Relaxed structures: amorphous SiO2/HfO2 with an oxide layer of 75% Al and 25% Bi

Each slab has the added oxide between SiO2 below and HfO2 above. Learned potentials melted, quenched and relaxed it. DFT then relaxed only its middle, for up to 12 steps.

A slab (Al6Bi2Hf24O108Si24), relaxed in r2SCAN:
164
Lattice="10.5 0 0 0 10.5 0 0 0 29" pbc="T T F"
O 4.412 6.795 5.421
O 7.144 5.593 5.522
O 6.762 8.245 5.56
O 9.366 8.758 5.569
O 7.743 0.365 5.755
O 1.712 7.989 5.751
Si 6.051 6.814 5.936
O 9.973 4.476 6.003
O 1.966 5.513 5.957
Si 2.872 6.86 6.141
Si 7.913 9.271 6.149
O 7.751 3.126 6.3
Si 8.308 4.665 6.326
O 5.55 1.588 6.431
Si 0.274 8.526 6.389
Si 7.18 1.645 6.63
Si 0.908 4.649 6.863
O 0.64 10.018 6.88
O 3.124 0.401 6.981
O 1.903 3.441 7.386
Si 4.538 0.977 7.548
O 5.881 6.712 7.548
O 10.245 7.582 7.589
O 8.402 5.485 7.723
O 3.268 7.054 7.719
O 7.734 9.245 7.798
Si 1.796 0.036 7.851
O 4.245 4.676 7.923
O 7.498 1.3 8.208
O 0.429 5.288 8.295
Si 4.544 6.226 8.306
Si 3.195 3.532 8.398
Si 9.655 6.299 8.374
O 5.365 10.351 8.399
O 4.045 2.17 8.506
O 1.057 1.199 8.746
Si 6.973 10.341 8.757
O 2.264 9.379 8.897
O 4.749 6.721 9.846
O 2.781 4.03 9.87
O 9.342 6.38 9.929
O 7.28 10.029 10.243
Si 0.54 1.223 10.31
Si 2.043 9.131 10.506
O 9.473 1.149 10.769
O 7.123 6.531 10.928
O 1.36 7.733 10.941
O 1.134 10.373 10.961
O 1.093 2.534 11.085
Si 1.893 3.935 11.2
Si 5.616 6.99 11.207
O 0.899 5.191 11.338
Si 8.594 6.102 11.353
O 3.363 9.265 11.44
Si 6.582 9.968 11.678
O 5.907 8.508 11.755
O 5.316 0.483 11.9
Si 0.738 6.668 12.008
O 8.326 4.732 12.193
O 9.644 6.947 12.295
Si 9.1 0.931 12.371
O 4.917 6.138 12.356
O 2.862 3.925 12.519
Si 3.991 10.275 12.543
O 7.821 10.444 12.59
O 2.87 0.941 12.893
O 8.835 2.373 13.025
O 10.302 0.289 13.199
O 1.46 6.594 13.459
Si 8.487 3.849 13.559
Al 1.266 0.846 13.832
Al 3.172 2.626 13.797
Bi 3.698 5.626 13.913
O 4.479 9.462 13.865
O 1.372 2.56 14.204
O 4.538 3.7 14.32
O 9.755 4.525 14.409
O 7.247 3.64 14.604
O 7.009 8.655 14.79
O 10.476 8.544 14.907
O 6.281 0.607 14.971
Si 5.686 9.591 14.994
O 3.791 1.584 15.142
Al 0.434 3.526 15.325
Hf 0.597 6.567 15.428
O 1.563 0.355 15.454
Hf 5.66 2.414 15.598
O 1.715 4.744 15.624
Hf 8.707 8.726 15.835
O 2.172 7.816 15.876
Al 1.138 9.326 16.117
O 9.135 6.883 16.261
O 4.938 9.009 16.354
O 9.847 3.119 16.683
Bi 8.005 4.632 16.792
Hf 2.973 1.275 16.928
Al 3.553 8.049 17.013
O 5.166 1.015 17.223
O 3.99 3.175 17.153
O 10.19 9.557 17.181
O 6.565 3.125 17.316
O 3.802 6.289 17.448
O 2.423 9.713 17.382
O 0.955 6.139 17.47
O 1.591 2.623 17.649
O 7.479 9.252 17.607
O 6.694 6.316 17.749
Hf 2.501 4.594 17.774
Hf 5.671 10.021 18.434
Al 7.521 7.673 18.455
Hf 10.282 2.828 18.685
O 9.171 4.644 18.734
O 4.128 8.495 18.723
O 9.114 1.232 18.89
Hf 5.199 2.752 18.916
O 3.664 0.897 19.059
Hf 5.133 6.076 19.087
Hf 10.391 6.244 19.117
O 9.096 7.814 19.144
Hf 9.819 9.94 19.117
O 3.821 4.462 19.273
Hf 2.649 9.715 19.383
O 1.021 0.55 19.515
O 1.109 4.493 19.489
O 6.287 1.019 19.586
O 6.25 4.436 19.61
O 6.307 7.962 19.646
O 1.194 8.134 19.596
O 5.009 2.715 21.24
O 10.263 2.714 21.216
O 5.008 6.215 21.239
O 10.262 6.213 21.216
O 5.008 9.714 21.24
O 10.262 9.713 21.216
O 2.291 2.707 21.425
O 7.536 2.717 21.424
O 2.29 6.209 21.423
O 7.535 6.214 21.424
O 2.291 9.71 21.425
O 7.534 9.715 21.426
Hf 1.177 0.959 21.704
Hf 6.421 0.965 21.721
Hf 1.177 4.458 21.701
Hf 6.421 4.464 21.722
Hf 1.176 7.96 21.701
Hf 6.421 7.963 21.721
Hf 3.756 2.708 22.823
Hf 9.013 2.714 22.804
Hf 3.755 6.209 22.821
Hf 9.013 6.213 22.803
Hf 3.757 9.708 22.823
Hf 9.012 9.713 22.804
O 2.608 0.958 23.244
O 5.052 0.962 23.196
O 7.865 0.966 23.239
O 10.304 0.963 23.172
O 2.609 4.459 23.239
O 5.052 4.462 23.197
O 7.867 4.465 23.24
O 10.307 4.46 23.172
O 2.608 7.958 23.239
O 5.052 7.96 23.196
O 7.867 7.963 23.238
O 10.306 7.964 23.171

A slab (Al6Bi2Hf24O108Si24), relaxed in r2SCAN:
164
Lattice="10.5 0 0 0 10.5 0 0 0 29" pbc="T T F"
O 4.008 6.889 5.37
O 0.987 2.714 5.508
O 1.86 5.415 5.497
O 1.375 8.033 5.554
O 0.278 0.039 5.701
O 5.607 4.732 5.741
O 6.736 7.254 5.755
O 9.162 8.438 5.908
Si 2.464 6.873 5.967
O 5.872 1.86 6.091
Si 0.933 4.253 6.13
Si 5.41 6.345 6.064
O 9.908 4.815 6.235
Si 0.179 8.973 6.207
Si 1.073 1.298 6.36
O 6.916 9.828 6.354
Si 7.649 8.38 6.546
O 2.594 0.757 6.581
Si 6.163 3.413 6.558
O 7.766 3.491 6.576
Si 6.219 0.589 7.088
Si 8.824 4.387 7.376
O 2.664 7.051 7.587
O 1.383 4.031 7.659
O 5.21 6.527 7.663
O 4.829 0.07 7.784
O 0.377 8.959 7.806
O 0.527 1.597 7.89
Si 3.307 0.58 8.036
O 5.564 3.476 8.058
O 8.032 5.595 8.056
O 7.292 1.156 8.2
O 7.77 8.082 8.156
Si 3.836 6.4 8.514
Si 0.557 3.048 8.638
O 9.531 3.603 8.616
O 3.46 4.846 8.637
O 3.392 2.081 8.659
Si 4.21 3.451 8.922
O 2.446 10.055 8.998
Si 7.988 6.82 9.132
Si 1.081 9.23 9.258
Si 7.257 0.94 9.806
O 9.443 6.711 9.816
O 4.149 7.169 9.891
O 1.297 7.8 9.992
O 5.832 0.226 10.082
O 1.094 2.906 10.145
O 6.8 6.958 10.262
O 0.322 10.092 10.39
O 8.384 0.009 10.479
O 4.547 3.374 10.48
O 7.198 2.319 10.71
O 1.234 5.367 10.733
Si 0.307 6.737 10.71
Si 5.363 7.333 10.967
Si 1.306 3.904 11.401
Si 9.696 10.498 11.464
Si 5.293 10.453 11.569
O 5.183 8.846 11.654
O 4.003 0.984 11.773
Si 4.067 2.638 11.823
O 9.951 1.553 11.916
O 2.636 3.335 12.192
O 5.093 6.324 12.186
O 10.326 6.969 12.201
Si 6.775 2.187 12.276
O 0.086 3.919 12.542
O 6.433 0.606 12.587
O 5.407 2.965 12.75
O 9.621 9.693 12.836
Si 9.672 2.64 13.054
O 8.004 2.798 13.149
Al 3.978 6.422 13.497
O 2.224 6.157 13.602
Hf 0.009 6.04 13.949
O 8.742 5.287 14.396
O 4.48 7.874 14.44
Al 9.387 9.006 14.439
O 10.057 2.296 14.572
O 7.666 8.896 14.604
Bi 6.701 4.905 14.735
O 4.227 5.087 14.698
O 10.337 7.646 15.009
Al 6.138 8.34 15.053
Al 2.613 5.431 15.236
O 0.927 5.096 15.581
Bi 8.539 1.349 15.658
O 9.888 10.197 15.786
Al 3.64 8.42 15.995
O 5.263 9.554 16.024
O 6.337 6.821 16.066
O 2.305 9.529 16.105
O 6.825 3.418 16.283
O 2.665 6.902 16.275
Hf 0.898 9.982 17.235
Hf 0.98 6.413 17.315
O 9.571 1.919 17.458
O 2.251 4.554 17.551
O 1.62 1.343 17.713
O 4.456 1.402 17.711
O 10.114 4.885 17.808
O 10.404 8.176 17.789
O 5.022 4.89 17.895
O 4.27 8.278 17.856
Hf 5.56 10.087 17.913
Hf 5.85 2.95 17.965
Hf 0.818 3.166 18.024
Hf 5.803 6.795 17.998
O 7.015 1.032 18.068
O 6.993 8.717 18.384
O 7.564 6.349 18.789
O 2.171 6.696 19.011
O 2.19 9.719 19.022
Hf 8.845 8.22 19.131
Hf 3.099 1.188 19.22
Hf 8.607 1.51 19.189
O 7.436 3.306 19.172
Hf 3.394 4.844 19.209
Hf 8.773 4.874 19.266
Al 3.182 8.186 19.403
O 2.119 3.061 19.54
O 9.496 10.154 19.509
O 4.63 3.09 19.698
O 9.962 3.056 19.694
O 4.588 6.647 19.748
O 4.626 10.179 19.721
O 9.859 6.584 19.792
O 3.424 1.341 21.345
O 8.675 1.345 21.334
O 3.424 4.841 21.345
O 8.678 4.847 21.331
O 3.421 8.348 21.346
O 8.674 8.355 21.331
O 0.706 1.346 21.537
O 5.952 1.343 21.539
O 0.707 4.843 21.533
O 5.952 4.846 21.532
O 0.704 8.347 21.538
O 5.95 8.346 21.532
Hf 4.839 3.094 21.826
Hf 10.092 3.094 21.816
Hf 4.838 6.595 21.826
Hf 10.094 6.595 21.814
Hf 4.836 10.095 21.828
Hf 10.09 10.098 21.819
Hf 2.176 1.342 22.931
Hf 7.43 1.344 22.922
Hf 2.175 4.84 22.929
Hf 7.429 4.846 22.916
Hf 2.174 8.344 22.932
Hf 7.427 8.346 22.918
O 3.472 3.09 23.302
O 6.283 3.098 23.347
O 8.723 3.096 23.287
O 1.031 6.592 23.347
O 3.473 6.593 23.302
O 6.284 6.597 23.345
O 8.725 6.598 23.284
O 3.472 10.094 23.307
O 8.723 10.098 23.294
O 1.028 3.095 23.352
O 1.028 10.096 23.352
O 6.282 10.093 23.351

A slab (Al6Bi2Hf24O108Si24), relaxed in r2SCAN:
164
Lattice="10.5 0 0 0 10.5 0 0 0 29" pbc="T T F"
O 7.545 0.778 5.346
O 10.329 0.141 5.462
O 1.851 8.677 5.574
O 4.796 1.503 5.69
O 2.276 0.732 5.84
O 2.401 5.958 5.792
O 6.737 3.185 5.858
Si 8.825 0.057 6.075
Si 6.364 1.635 6.103
O 4.416 7.71 6.075
O 8.548 8.969 6.069
Si 2.773 7.508 6.227
Si 1.202 10.078 6.167
O 6.147 5.694 6.27
O 2.776 3.269 6.35
Si 3.366 1.736 6.457
O 0.393 4.509 6.806
Si 2.027 4.667 6.76
Si 6.69 4.343 6.971
O 9.346 6.672 7.011
Si 5.548 6.995 7.032
Si 8.456 7.984 7.335
O 8.212 4.478 7.513
O 6.854 7.806 7.544
O 8.913 0.657 7.607
Si 9.656 5.201 7.622
O 6.475 1.238 7.685
O 2.497 7.604 7.827
O 0.888 9.844 7.758
O 3.584 1.217 7.973
O 5.593 3.934 8.113
O 2.55 5.073 8.248
O 4.798 6.534 8.392
O 9.142 8.653 8.64
Si 7.773 1.135 8.669
Si 3.217 6.475 8.738
O 1.255 2.318 9.056
Si 0.05 9.358 9.06
Si 2.864 1.937 9.248
O 10.115 5.268 9.169
O 8.14 2.543 9.389
Si 5.261 3.275 9.576
O 3.655 3.279 9.732
O 7.413 0.089 9.864
O 10.287 0.179 9.967
O 5.464 1.706 10.031
O 1.011 8.451 9.99
Si 0.901 1.282 10.309
O 2.907 6.711 10.302
O 2.491 0.81 10.377
O 6.267 4.054 10.603
Si 7.673 3.206 10.822
Si 10.04 5.163 10.789
Si 6.448 0.8 10.972
Si 2.198 8.011 10.995
O 8.772 4.256 11.255
O 0.9 4.474 11.3
O 3.434 8.998 11.281
O 9.852 6.524 11.648
O 0.501 1.933 11.701
O 7.333 1.929 11.787
O 5.679 10.232 11.861
Si 0.916 3.313 12.438
O 1.505 7.733 12.436
Si 4.228 9.76 12.471
Si 10.488 7.347 12.92
O 2.445 3.34 13.023
O 3.492 0.508 13.106
Bi 5.695 6.506 13.104
O 9.47 8.521 13.266
O 10.342 3.537 13.575
O 4.568 8.635 13.623
O 3.491 5.503 14.214
O 6.212 4.948 14.274
O 0.362 6.467 14.303
O 6.969 7.589 14.287
Si 2.981 3.934 14.435
Al 2.801 1.021 14.593
Al 8.306 8.716 14.576
O 1.208 1.532 14.875
O 3.791 2.61 15.039
Al 2.03 6.211 15.043
O 7.232 10.084 15.076
Hf 0.004 2.928 15.468
O 1.747 4.396 15.45
O 9.021 4.493 15.546
Bi 5.271 9.134 15.678
O 3.153 10.192 15.687
O 6.652 2.438 15.772
Hf 7.014 4.418 15.986
O 9.249 8.232 15.959
O 2.17 7.527 16.113
O 9.166 1.496 16.19
Hf 9.633 6.334 16.174
Al 7.403 0.907 16.254
Al 4.912 2.399 16.483
Al 2.346 9.099 16.812
O 5.442 0.626 16.856
O 7.671 6.264 16.893
O 5.183 4.113 17.018
O 0.6 2.63 17.538
O 0.177 5.592 17.675
O 0.868 9.678 17.719
O 7.949 0.194 17.861
O 3.65 2.294 17.861
O 3.842 9.105 17.916
Hf 9.986 0.911 17.98
O 7.772 4.007 17.952
O 4.2 6.052 18.563
Hf 4.285 0.63 18.823
Hf 4.304 4.089 18.901
Hf 7.711 5.997 18.861
Hf 0.452 4.047 18.981
O 9.093 7.628 19.049
O 6.41 7.612 19.108
Hf 7.647 9.212 19.247
Hf 0.456 8.482 19.333
O 5.656 2.247 19.355
O 9.418 2.256 19.37
Hf 4.138 7.747 19.385
Hf 7.495 2.931 19.515
O 2.336 4.411 19.568
O 2.161 7.604 19.553
O 5.897 10.14 19.75
O 9.58 10.094 19.713
O 2.631 0.088 19.776
O 6.188 4.833 19.772
O 9.281 4.977 19.819
O 0.69 3.713 21.372
O 4.191 3.713 21.369
O 7.694 3.715 21.368
O 0.683 8.964 21.365
O 4.192 8.963 21.365
O 7.703 8.965 21.365
O 0.691 0.992 21.559
O 4.192 0.988 21.561
O 7.694 0.991 21.556
O 0.689 6.239 21.561
O 4.19 6.238 21.562
O 7.691 6.241 21.557
Hf 2.439 10.377 21.848
Hf 5.944 10.376 21.846
Hf 9.442 10.372 21.85
Hf 2.438 5.124 21.855
Hf 5.941 5.125 21.852
Hf 9.439 5.122 21.852
Hf 7.694 2.458 22.95
Hf 0.688 7.711 22.949
Hf 4.191 7.71 22.948
Hf 7.693 7.71 22.948
Hf 0.691 2.458 22.954
Hf 4.192 2.46 22.951
O 2.441 3.753 23.327
O 5.943 3.752 23.323
O 9.437 3.75 23.326
O 2.437 9.004 23.316
O 5.944 9.003 23.316
O 9.442 9.002 23.328
O 2.441 1.311 23.375
O 5.943 1.311 23.374
O 9.441 1.307 23.377
O 2.439 6.564 23.377
O 5.941 6.563 23.375
O 9.438 6.559 23.377

A slab (Al6Bi2Hf24O108Si24), relaxed in r2SCAN:
164
Lattice="10.5 0 0 0 10.5 0 0 0 29" pbc="T T F"
O 3.939 5.173 5.38
O 6.318 6.711 5.357
O 8.316 8.392 5.536
O 1.421 1.264 5.611
O 9.181 1.003 5.677
O 1.202 4.577 5.676
O 3.978 0.631 5.812
O 5.67 9.144 5.844
O 0.269 9.429 5.812
O 8.992 4.563 5.874
O 10.44 6.802 5.883
O 6.534 1.057 6.036
Si 5.37 5.598 6.049
Si 6.825 8.054 6.119
Si 0.126 0.5 6.195
O 6.305 4.277 6.205
Si 9.786 8.22 6.242
Si 2.709 4.539 6.268
Si 10.389 5.257 6.356
Si 5.329 0.082 6.486
Si 2.78 1.459 6.48
O 3.137 3.019 6.565
Si 7.97 1.132 6.759
Si 7.769 4.099 6.864
O 8.038 2.604 7.394
O 4.993 6.322 7.45
O 2.613 5.385 7.652
O 7.034 8.044 7.748
O 0.086 0.824 7.807
O 9.595 8.329 7.858
O 8.042 10.459 7.871
O 2.591 0.856 7.981
O 10.423 5.112 7.991
O 5.168 0.045 8.109
O 7.86 4.992 8.213
Si 8.206 8.943 8.436
Si 3.793 6.082 8.493
O 3.123 7.521 8.843
Si 1.27 0.757 8.908
Si 9.235 4.966 9.083
O 1.463 9.725 9.488
Si 4.966 0.126 9.743
O 4.325 5.199 9.664
Si 2.642 8.65 9.891
O 9.297 6.298 9.986
O 8.26 8.762 10.019
O 4.129 1.453 10.108
O 1.5 1.856 10.095
O 8.907 3.771 10.19
O 4.029 9.405 10.274
O 6.375 0.154 10.589
O 6.162 3.587 10.562
Si 4.756 4.357 10.936
Si 8.629 7.449 10.884
Si 2.9 1.998 11.014
O 1.988 7.801 11.103
Si 7.655 3.478 11.204
O 3.449 3.502 11.344
O 7.28 6.97 11.618
O 7.79 2.051 11.956
O 9.759 7.822 11.971
Si 6.953 0.586 12.086
O 5.138 5.441 12.066
Si 0.908 7.935 12.281
O 2.651 1.283 12.414
O 7.62 4.55 12.503
Si 6.585 5.9 12.609
O 0.829 9.47 12.797
O 8.102 10.14 12.76
O 5.636 0.966 12.941
O 1.153 6.746 13.325
Al 9.667 9.751 13.546
O 9.757 3.33 13.744
O 6.423 6.415 14.094
Bi 2.301 0.373 14.245
O 5.712 3.604 14.245
O 10.345 0.727 14.276
Al 5.234 1.89 14.37
Bi 9.911 6.264 14.436
Hf 7.795 3.162 14.48
Si 10.388 2.264 14.775
O 9.953 8.506 14.84
O 6.751 1.537 15.273
O 3.798 1.78 15.346
O 1.408 2.412 15.269
O 5.068 9.687 15.415
Hf 5.708 5.198 15.564
O 7.675 4.638 15.656
O 9.248 2.44 15.952
O 2.378 8.813 15.986
O 0.547 6.407 16.096
Al 0.749 8.148 16.11
Al 6.341 0.072 16.213
O 4.489 6.776 16.204
Al 4.119 8.483 16.201
O 3.885 4.402 16.359
O 7.847 9.814 16.657
Hf 2.742 2.913 16.794
O 0.917 3.864 17.493
O 5.526 0.709 17.72
O 5.948 5.093 17.66
O 0.065 8.662 17.684
O 0.175 1.031 17.827
Hf 9.637 2.902 17.898
Hf 4.036 5.836 18.041
O 4.665 8.668 17.956
Hf 9.085 10.107 18.095
O 2.999 1.413 18.218
O 8.265 1.532 18.523
Al 4.049 10.332 18.5
O 2.281 6.704 18.617
O 3.08 4.225 18.834
O 8.613 4.284 18.781
O 7.562 6.886 19.179
Hf 1.246 4.847 19.292
O 2.493 9.736 19.273
Hf 1.36 0.991 19.406
Hf 6.519 1.241 19.401
Hf 6.913 4.995 19.38
Hf 1.123 8.187 19.357
Hf 6.252 8.27 19.389
O 7.625 9.754 19.435
O 0.335 2.934 19.809
O 5.827 3.062 19.813
O 5.071 6.456 19.808
O 0.114 6.481 19.915
O 10.481 9.984 19.911
O 5.118 10.183 19.962
O 1.236 1.253 21.523
O 6.487 1.253 21.525
O 1.237 4.762 21.52
O 6.487 4.758 21.524
O 1.238 8.26 21.522
O 6.487 8.259 21.524
O 3.959 1.263 21.718
O 9.209 1.264 21.718
O 3.96 4.762 21.719
O 9.208 4.763 21.717
O 3.959 8.261 21.717
O 9.211 8.261 21.718
Hf 5.074 3.013 22.011
Hf 10.322 3.014 22.007
Hf 5.074 6.513 22.008
Hf 10.325 6.512 22.005
Hf 5.075 10.012 22.007
Hf 10.325 10.012 22.006
Hf 2.489 1.259 23.107
Hf 7.739 1.26 23.109
Hf 2.488 4.761 23.107
Hf 7.739 4.761 23.109
Hf 2.489 8.261 23.107
Hf 7.741 8.26 23.108
O 1.196 3.013 23.477
O 3.637 3.011 23.535
O 6.446 3.011 23.482
O 8.887 3.013 23.534
O 1.195 6.513 23.479
O 3.637 6.511 23.532
O 6.446 6.515 23.48
O 8.888 6.51 23.533
O 1.196 10.012 23.479
O 3.636 10.011 23.531
O 6.447 10.013 23.48
O 8.887 10.011 23.531

A slab (Al6Bi2Hf24O108Si24), relaxed in r2SCAN:
164
Lattice="10.5 0 0 0 10.5 0 0 0 29" pbc="T T F"
O 1.486 5.811 5.252
O 1.448 0.438 5.546
O 2.027 2.975 5.508
O 0.643 8.482 5.609
O 9.312 0.175 5.927
O 3.98 1.221 5.923
O 10.128 4.132 6.005
Si 1.259 4.335 5.965
O 6.756 0.891 6.089
Si 2.407 1.551 6.242
Si 1.515 7.2 6.161
O 5.111 9.277 6.17
Si 0.287 9.986 6.168
O 3.102 7.544 6.375
Si 5.26 0.381 6.494
Si 8.188 0.898 6.901
Si 4.492 8.036 7.053
O 8.543 2.497 7.228
O 7.865 5.227 7.182
O 5.612 6.841 7.248
Si 9.067 4.085 7.26
O 1.867 4.511 7.468
O 0.76 6.857 7.567
O 0.387 9.993 7.791
O 2.063 1.444 7.872
Si 6.961 6.324 8.047
O 5.217 0.581 8.095
O 8.077 10.421 8.246
Si 0.943 5.465 8.388
O 10.018 4.666 8.511
O 7.754 7.709 8.48
O 4.125 8.691 8.51
Si 0.948 0.635 8.792
Si 7.752 9.158 9.174
Si 4.861 9.972 9.203
O 6.578 5.302 9.343
O 10.337 1.77 9.467
O 1.58 5.7 9.833
O 6.295 9.458 9.773
O 7.878 2.92 10.134
O 1.645 0.095 10.15
O 8.841 9.086 10.328
O 4.211 0.129 10.444
Si 6.772 4.131 10.518
Si 9.406 2.495 10.695
O 0.747 8.073 10.696
O 3.288 7.463 10.777
O 5.341 3.45 11.008
Si 1.772 6.84 10.961
Si 2.822 0.382 11.208
Si 9.769 8.232 11.338
O 9.826 3.929 11.466
O 9.272 6.688 11.467
O 3.045 1.907 11.653
O 7.421 4.873 11.807
O 9.355 1.322 11.853
Si 3.959 8.272 11.985
O 5.543 8.549 12.034
Si 8.987 5.214 12.136
Si 4.442 2.666 12.173
O 2.992 9.609 12.277
O 1.602 6.3 12.451
O 9.743 9.242 12.612
Bi 6.663 10.414 12.763
O 5.339 1.505 12.86
Si 9.913 0.329 13.076
O 3.806 3.654 13.27
O 3.988 7.298 13.313
O 0.932 0.577 13.479
O 9.172 5.452 13.739
O 7.419 7.377 13.714
Al 5.716 7.744 13.843
Al 2.431 6.642 13.934
O 8.831 0.539 14.293
O 5.644 9.483 14.354
Si 8.574 6.713 14.645
Bi 2.59 10.23 14.732
O 1.891 8.1 14.755
Si 3.716 4.075 14.853
O 2.713 5.343 15.003
O 5.242 4.463 15.179
O 9.725 7.688 15.187
O 5.431 7.282 15.577
O 3.136 2.939 15.88
Al 8.388 0.907 15.967
Al 6.052 5.666 16.031
O 7.784 6.154 15.996
Al 0.638 8.244 16.024
Al 5.683 9.067 16.16
O 7.952 2.562 16.254
O 7.176 10.147 16.355
O 4.102 9.79 16.52
O 1.329 9.879 16.467
O 9.35 0.609 17.545
O 0.877 7.38 17.548
O 6.424 4.921 17.676
O 6.287 8.27 17.805
Hf 2.893 3.019 17.877
O 3.85 4.91 17.889
O 4.121 1.36 18.012
Hf 7.749 3.208 18.045
O 8.997 4.879 18.041
O 8.924 8.209 18.035
Hf 2.788 10.185 18.055
Hf 7.783 6.549 18.22
O 1.547 1.567 18.349
O 3.382 8.136 18.28
Hf 7.669 9.87 18.337
O 1.388 4.391 18.376
Hf 2.431 6.334 18.402
O 7.053 1.309 18.484
Hf 10.36 0.971 19.245
O 1.066 9.753 19.286
Hf 10.419 8.138 19.43
Hf 5.152 4.817 19.483
Hf 10.326 4.803 19.509
Hf 5.016 8.237 19.506
Hf 5.349 1.33 19.576
O 9.389 2.871 19.644
O 6.371 3.237 19.67
O 6.324 6.543 19.663
O 6.245 9.884 19.787
O 3.802 3.087 19.891
O 1.078 6.486 19.893
O 9.024 6.481 19.943
O 3.786 10.061 19.92
O 3.783 6.405 20.011
O 9.077 9.944 19.95
O 4.956 1.225 21.609
O 10.203 1.234 21.597
O 4.96 4.727 21.606
O 10.205 4.732 21.6
O 4.96 8.22 21.612
O 10.207 8.229 21.601
O 2.429 1.22 21.793
O 7.675 1.235 21.8
O 2.429 4.72 21.794
O 7.678 4.737 21.805
O 2.433 8.219 21.799
O 7.678 8.232 21.804
Hf 3.546 2.972 22.086
Hf 8.791 2.984 22.085
Hf 3.548 6.468 22.09
Hf 8.793 6.483 22.089
Hf 3.546 9.971 22.091
Hf 8.79 9.984 22.084
Hf 0.956 1.222 23.181
Hf 6.207 1.23 23.194
Hf 0.957 4.72 23.184
Hf 6.207 4.73 23.196
Hf 0.958 8.22 23.185
Hf 6.209 8.227 23.198
O 2.105 2.969 23.607
O 4.913 2.979 23.563
O 7.356 2.981 23.616
O 10.163 2.98 23.557
O 2.102 6.467 23.608
O 4.91 6.471 23.571
O 7.355 6.484 23.622
O 10.161 6.478 23.562
O 2.101 9.97 23.608
O 4.91 9.977 23.57
O 7.353 9.981 23.613
O 10.16 9.984 23.555

A slab (Al6Bi2Hf24O108Si24), relaxed in r2SCAN:
164
Lattice="10.5 0 0 0 10.5 0 0 0 29" pbc="T T F"
O 3.78 10.468 5.272
O 1.109 0.936 5.351
O 6.567 9.819 5.531
O 9.047 0.356 5.561
O 8.426 7.992 5.689
Si 2.573 0.771 6.031
Si 8.095 9.594 6.063
Si 10.237 1.318 6.186
O 10.096 2.97 6.196
O 6.473 6.124 6.188
Si 5.128 10.182 6.196
O 3.135 2.263 6.37
O 8.878 5.301 6.435
Si 7.968 6.648 6.545
O 5.051 3.951 6.715
O 5.435 1.147 6.878
O 4.681 8.892 7.081
Si 4.541 2.48 7.166
Si 9.962 4.317 7.158
Si 5.628 5.337 7.338
O 0.673 5.413 7.437
O 2.347 10.496 7.467
O 10.433 0.871 7.74
O 8.275 9.634 7.676
O 4.578 6.407 7.946
O 2.32 7.533 7.856
O 7.896 7.128 8.114
Si 3.906 7.888 8.095
Si 0.96 6.769 8.331
O 10.276 7.886 8.319
O 6.603 4.826 8.537
Si 1.273 0.52 8.571
O 9.624 3.639 8.605
Si 8.754 8.41 8.627
O 4.354 2.448 8.772
O 1.858 1.854 9.266
Si 3.115 2.724 9.737
O 2.558 4.246 9.666
O 4.202 8.308 9.66
O 1.107 9.987 9.809
O 1.077 6.329 9.91
Si 9.163 3.792 10.149
Si 6.648 5.234 10.097
O 8.508 8.9 10.118
O 6.152 6.714 10.427
O 8.224 5.07 10.474
Si 1.456 4.944 10.622
O 8.418 2.514 10.792
O 5.7 4.166 10.833
O 0.098 4.045 10.876
Si 4.887 7.592 10.98
O 3.677 2.442 11.23
Si 0.995 10.271 11.421
O 0.493 1.287 11.642
Si 8.73 9.316 11.655
O 3.862 6.667 11.783
Si 5.005 3.171 11.895
O 8.094 0.264 12.021
O 5.575 8.624 12.047
O 10.312 9.308 11.999
Si 7.744 1.846 12.132
O 6.124 2.034 12.203
O 1.974 4.834 12.154
O 2.314 9.956 12.3
O 8.108 8.19 12.614
Al 3.44 5.478 12.949
Bi 0.906 2.817 12.986
O 4.469 4.053 13.121
Si 6.609 8.271 13.265
O 8.328 2.57 13.475
Si 2.581 10.468 13.849
O 2.322 1.583 13.908
O 6.325 6.837 13.967
O 4.042 10.027 14.335
O 6.744 9.405 14.413
O 2.798 5.859 14.533
O 1.43 9.775 14.832
Al 7.522 3.084 15.001
Bi 9.963 9.662 15.289
O 6.429 1.7 15.42
O 1.132 3.879 15.351
O 6.196 4.226 15.472
Si 2.372 4.879 15.714
Hf 5.472 10.227 15.696
Hf 6.014 6.292 15.832
O 8.837 3.788 15.931
Al 5.073 2.792 16.012
O 9.854 1.148 16.128
Al 10.332 2.937 16.071
O 3.678 3.972 16.114
O 4.68 7.823 16.055
O 4.149 1.234 16.316
O 7.441 6.892 17.016
O 2.202 5.664 17.196
O 7.192 10.076 17.358
O 9.815 9.113 17.526
O 2.285 9.523 17.654
O 4.788 9.624 17.73
O 5.265 2.953 17.814
O 0.024 3.148 17.764
O 4.872 5.979 17.782
Hf 3.651 7.888 17.785
O 9.701 5.957 17.926
Hf 8.668 0.748 17.994
Hf 3.43 0.699 18.139
O 2.615 2.543 18.081
O 8.071 2.616 18.087
Al 8.996 4.229 18.145
Al 8.798 7.549 18.135
Hf 3.633 4.289 18.226
O 7.433 4.679 19.082
O 2.013 7.582 19.149
Hf 0.774 5.984 19.235
Hf 0.863 9.41 19.163
Hf 6.2 9.663 19.222
Hf 6.462 2.757 19.34
Hf 6.214 6.229 19.3
O 7.405 7.923 19.306
Hf 1.055 2.591 19.361
O 10.001 0.691 19.516
O 1.929 0.665 19.56
O 7.32 0.806 19.599
O 2.093 4.44 19.589
O 4.776 7.882 19.608
O 4.768 0.815 19.691
O 10.014 7.79 19.691
O 9.995 4.25 19.798
O 4.931 4.38 19.825
O 0.677 2.568 21.375
O 5.93 2.568 21.38
O 0.68 6.064 21.373
O 5.929 6.07 21.381
O 0.679 9.565 21.374
O 5.932 9.565 21.379
O 3.404 2.571 21.576
O 8.65 2.569 21.568
O 3.402 6.072 21.575
O 8.652 6.072 21.567
O 3.402 9.573 21.576
O 8.654 9.569 21.569
Hf 4.518 0.821 21.868
Hf 9.767 0.821 21.856
Hf 4.518 4.322 21.865
Hf 9.767 4.32 21.854
Hf 4.516 7.823 21.867
Hf 9.768 7.82 21.855
Hf 1.931 2.57 22.961
Hf 7.184 2.568 22.962
Hf 1.93 6.068 22.961
Hf 7.185 6.07 22.962
Hf 1.929 9.569 22.962
Hf 7.186 9.567 22.962
O 0.638 0.82 23.329
O 5.892 0.819 23.337
O 0.637 4.32 23.329
O 5.89 4.322 23.337
O 0.636 7.82 23.329
O 5.89 7.825 23.337
O 3.078 0.821 23.392
O 8.333 0.819 23.384
O 3.078 4.32 23.389
O 8.331 4.32 23.381
O 3.076 7.82 23.39
O 8.333 7.818 23.385
